Relaxed structures: I41/a SrWO4(101) on I4/mmm Bi2O2Se(112)

2 cells of SrWO4(101) on 2 of Bi2O2Se(112), with [010] along [1-10]; the film is strained by +2.9% and +1.6% in the plane and −1.6% along its normal. The learned potential PET-MAD placed the film on the substrate, for up to three pairs of terminations. DFT then relaxed up to 6 Å on each side of the interface, with the rest of the substrate held and the rest of the film rigid, and the same atoms of each slab alone.

The interface (36 Bi, 100 O, 18 Se, 16 Sr and 16 W atoms), relaxed in r2SCAN+rVV10:
186
Lattice="5.4935 0 0 0 13.4016 0 0 0 53.76" pbc="T T F"
Bi 2.745 0.804 6.562
Bi 2.745 7.505 6.562
Se 5.486 2.231 6.922
O 1.435 5.794 6.9
O 4.054 5.794 6.899
Se 5.486 8.931 6.922
O 1.435 12.495 6.9
O 4.054 12.495 6.899
Bi 2.744 4.15 7.534
Bi 2.744 10.851 7.534
Bi 5.492 6.309 8.485
Bi 5.492 13.009 8.485
Se 2.746 1.183 9.287
O 1.396 4.517 9.304
O 4.093 4.517 9.302
Se 2.746 7.884 9.287
O 1.396 11.218 9.304
O 4.093 11.218 9.302
Bi 0.001 2.854 9.988
Bi 0.001 9.555 9.988
Bi 2.747 5.119 11.083
Bi 2.747 11.819 11.083
Se 0 0.055 11.819
O 1.373 3.405 11.819
O 4.12 3.405 11.819
Se 0 6.756 11.819
O 1.373 10.106 11.819
O 4.12 10.106 11.819
Bi 2.747 1.692 12.555
Bi 2.747 8.393 12.555
Bi 0 3.993 13.589
Bi 0 10.693 13.589
O 1.373 2.279 14.324
O 4.12 2.279 14.324
Se 2.747 5.63 14.324
O 1.373 8.98 14.324
O 4.12 8.98 14.324
Se 2.747 12.33 14.324
Bi 0 0.566 15.06
Bi 0 7.267 15.06
Bi 2.747 2.867 16.094
Bi 2.747 9.568 16.094
O 1.373 1.153 16.83
O 4.12 1.153 16.83
Se 0 4.504 16.83
O 1.373 7.854 16.83
O 4.12 7.854 16.83
Se 0 11.204 16.83
Bi 2.747 6.141 17.566
Bi 2.747 12.842 17.566
Bi 0 1.741 18.6
Bi 0 8.441 18.6
O 1.373 0.027 19.335
O 4.12 0.027 19.335
Se 2.747 3.378 19.335
O 1.373 6.728 19.335
O 4.12 6.728 19.335
Se 2.747 10.079 19.335
Bi 0 5.015 20.071
Bi 0 11.716 20.071
Bi 2.747 0.615 21.105
Bi 2.747 7.316 21.105
Se 0 2.252 21.841
O 1.373 5.602 21.841
O 4.12 5.602 21.841
Se 0 8.953 21.841
O 1.373 12.303 21.841
O 4.12 12.303 21.841
Bi 2.683 3.911 22.532
Bi 2.811 10.625 22.556
Bi 5.412 6.222 23.645
Bi 0.081 12.908 23.675
Se 2.771 1.111 24.259
O 1.28 4.5 24.323
O 3.988 4.546 24.353
O 4.202 11.145 24.37
O 1.491 11.204 24.386
Se 2.73 7.847 24.463
Bi 5.343 2.835 25.207
Bi 0.206 9.466 25.237
Bi 2.582 5.05 26.033
Bi 2.933 11.669 26.087
Se 0.096 0.025 26.662
O 1.324 3.286 26.802
O 3.936 3.338 26.834
Se 5.36 6.654 26.777
O 1.606 10.039 26.882
O 4.298 10.055 26.975
Bi 2.557 1.556 27.069
Bi 3.041 8.349 27.45
Sr 0.364 10.885 28.952
O 2.234 6.227 29.128
O 4.088 12.654 29.135
Sr 3.842 4.145 29.23
O 2.881 1.78 29.524
O 0.32 8.405 29.531
O 2.988 9.287 29.736
O 0.179 2.66 29.959
W 0.976 6.908 30.206
W 3.203 0.181 30.324
O 5.142 5.742 30.525
O 1.722 12.579 30.46
O 2.23 4.211 31.209
O 4.806 10.803 31.235
W 3.579 9.541 31.418
W 0.945 2.987 31.499
O 4.197 0.311 31.808
O 1.762 7.282 31.773
O 1.662 1.472 32.166
O 4.388 8.155 32.213
O 2.246 10.171 32.428
O 5.095 3.529 32.56
Sr 3.628 5.725 32.685
Sr 0.73 12.369 32.7
Sr 3.592 1.76 33.869
Sr 0.843 8.472 33.864
O 2.108 3.937 34.001
O 4.85 10.627 34.013
O 0.051 5.968 34.331
O 2.798 12.669 34.331
O 0.042 0.281 34.746
O 2.789 6.982 34.746
W 0.82 4.546 35.083
W 3.566 11.246 35.083
O 5.008 3.362 35.393
O 2.261 10.063 35.393
O 2.134 1.817 36.003
O 4.88 8.517 36.003
W 0.828 0.635 36.314
W 3.575 7.336 36.314
O 1.6 4.891 36.656
O 4.347 11.591 36.656
O 4.338 5.917 37.078
O 1.591 12.618 37.078
O 5.019 1.2 37.406
O 2.273 7.901 37.406
Sr 3.567 3.401 37.514
Sr 0.82 10.102 37.514
Sr 0.828 6.171 38.724
Sr 3.575 12.872 38.724
O 2.123 1.676 38.831
O 4.87 8.377 38.831
O 0.051 3.657 39.173
O 2.798 10.358 39.173
O 2.789 4.671 39.587
O 0.042 11.372 39.587
W 0.82 2.235 39.925
W 3.566 8.935 39.925
O 5.008 1.051 40.234
O 2.261 7.752 40.234
O 4.88 6.206 40.844
O 2.134 12.907 40.844
W 3.575 5.024 41.156
W 0.828 11.725 41.156
O 1.6 2.579 41.498
O 4.347 9.28 41.498
O 4.338 3.606 41.919
O 1.591 10.307 41.919
O 2.273 5.59 42.248
O 5.019 12.291 42.248
Sr 3.567 1.09 42.355
Sr 0.82 7.791 42.355
Sr 0.808 3.815 43.572
Sr 3.555 10.515 43.572
O 4.893 6.043 43.695
O 2.146 12.744 43.695
O 0.049 1.381 43.995
O 2.796 8.082 43.995
O 2.743 2.406 44.538
O 5.49 9.106 44.538
W 3.537 6.622 44.717
W 0.791 13.323 44.717
O 2.234 5.415 44.962
O 4.98 12.116 44.962
O 4.96 3.855 45.809
O 2.213 10.556 45.809
W 3.541 2.777 46.108
W 0.794 9.478 46.108
O 1.466 0.169 46.323
O 4.213 6.87 46.323
O 4.102 1.281 46.871
Sr 0.833 5.583 46.91
O 1.355 7.982 46.871
Sr 3.579 12.284 46.91
O 2.445 3.633 47.208
O 5.192 10.334 47.208

The strained slab of I41/a SrWO4(101) alone (64 O, 16 Sr and 16 W atoms), relaxed in r2SCAN+rVV10:
96
Lattice="5.4935 0 0 0 13.4016 0 0 0 32" pbc="T T F"
O 1.961 5.933 6.937
O 4.709 12.635 6.94
Sr 3.574 3.978 7.228
Sr 0.826 10.682 7.228
O 3.057 1.58 7.29
O 0.313 8.282 7.285
O 0.201 2.692 7.816
O 2.947 9.396 7.816
W 3.614 0.079 8.046
W 0.867 6.78 8.044
O 4.937 5.708 8.334
O 2.192 12.406 8.338
O 2.18 4.155 9.181
O 4.925 10.859 9.182
W 0.874 2.948 9.422
W 3.62 9.651 9.422
O 4.411 0.442 9.616
O 1.663 7.143 9.612
O 1.61 1.475 10.127
O 4.356 8.178 10.125
O 5.01 3.528 10.44
O 2.261 10.229 10.441
Sr 3.599 5.745 10.584
Sr 0.852 12.446 10.586
Sr 3.595 1.765 11.757
Sr 0.848 8.466 11.757
O 2.105 3.941 11.905
O 4.852 10.642 11.905
O 0.058 5.981 12.236
O 2.805 12.681 12.236
O 0.05 0.294 12.65
O 2.797 6.995 12.65
W 0.827 4.558 12.987
W 3.574 11.259 12.987
O 5.015 3.375 13.297
O 2.269 10.076 13.297
O 2.141 1.829 13.907
O 4.888 8.53 13.907
W 0.835 0.647 14.218
W 3.582 7.348 14.218
O 1.607 4.903 14.56
O 4.354 11.604 14.56
O 4.345 5.93 14.982
O 1.598 12.631 14.982
O 5.027 1.213 15.31
O 2.28 7.914 15.31
Sr 3.574 3.414 15.418
Sr 0.828 10.115 15.418
Sr 0.836 6.184 16.628
Sr 3.583 12.885 16.628
O 2.131 1.689 16.735
O 4.878 8.39 16.735
O 0.058 3.67 17.077
O 2.805 10.37 17.077
O 2.797 4.684 17.491
O 0.05 11.385 17.491
W 0.827 2.247 17.829
W 3.574 8.948 17.829
O 5.015 1.064 18.138
O 2.269 7.764 18.138
O 4.888 6.219 18.748
O 2.141 12.92 18.748
W 3.582 5.037 19.06
W 0.835 11.738 19.06
O 1.607 2.592 19.402
O 4.354 9.293 19.402
O 4.345 3.619 19.823
O 1.598 10.32 19.823
O 2.28 5.603 20.152
O 5.027 12.303 20.152
Sr 3.574 1.103 20.259
Sr 0.828 7.804 20.259
Sr 0.816 3.827 21.476
Sr 3.562 10.528 21.476
O 4.9 6.056 21.599
O 2.153 12.757 21.599
O 0.057 1.394 21.899
O 2.804 8.095 21.899
O 2.751 2.418 22.442
O 0.004 9.119 22.442
W 3.545 6.635 22.621
W 0.798 13.336 22.621
O 2.241 5.428 22.866
O 4.988 12.129 22.866
O 4.967 3.868 23.713
O 2.221 10.568 23.713
W 3.548 2.79 24.012
W 0.801 9.491 24.012
O 1.474 0.182 24.227
O 4.22 6.883 24.227
O 4.109 1.293 24.775
Sr 0.84 5.596 24.814
O 1.362 7.994 24.775
Sr 3.587 12.297 24.814
O 2.453 3.646 25.112
O 5.199 10.347 25.112
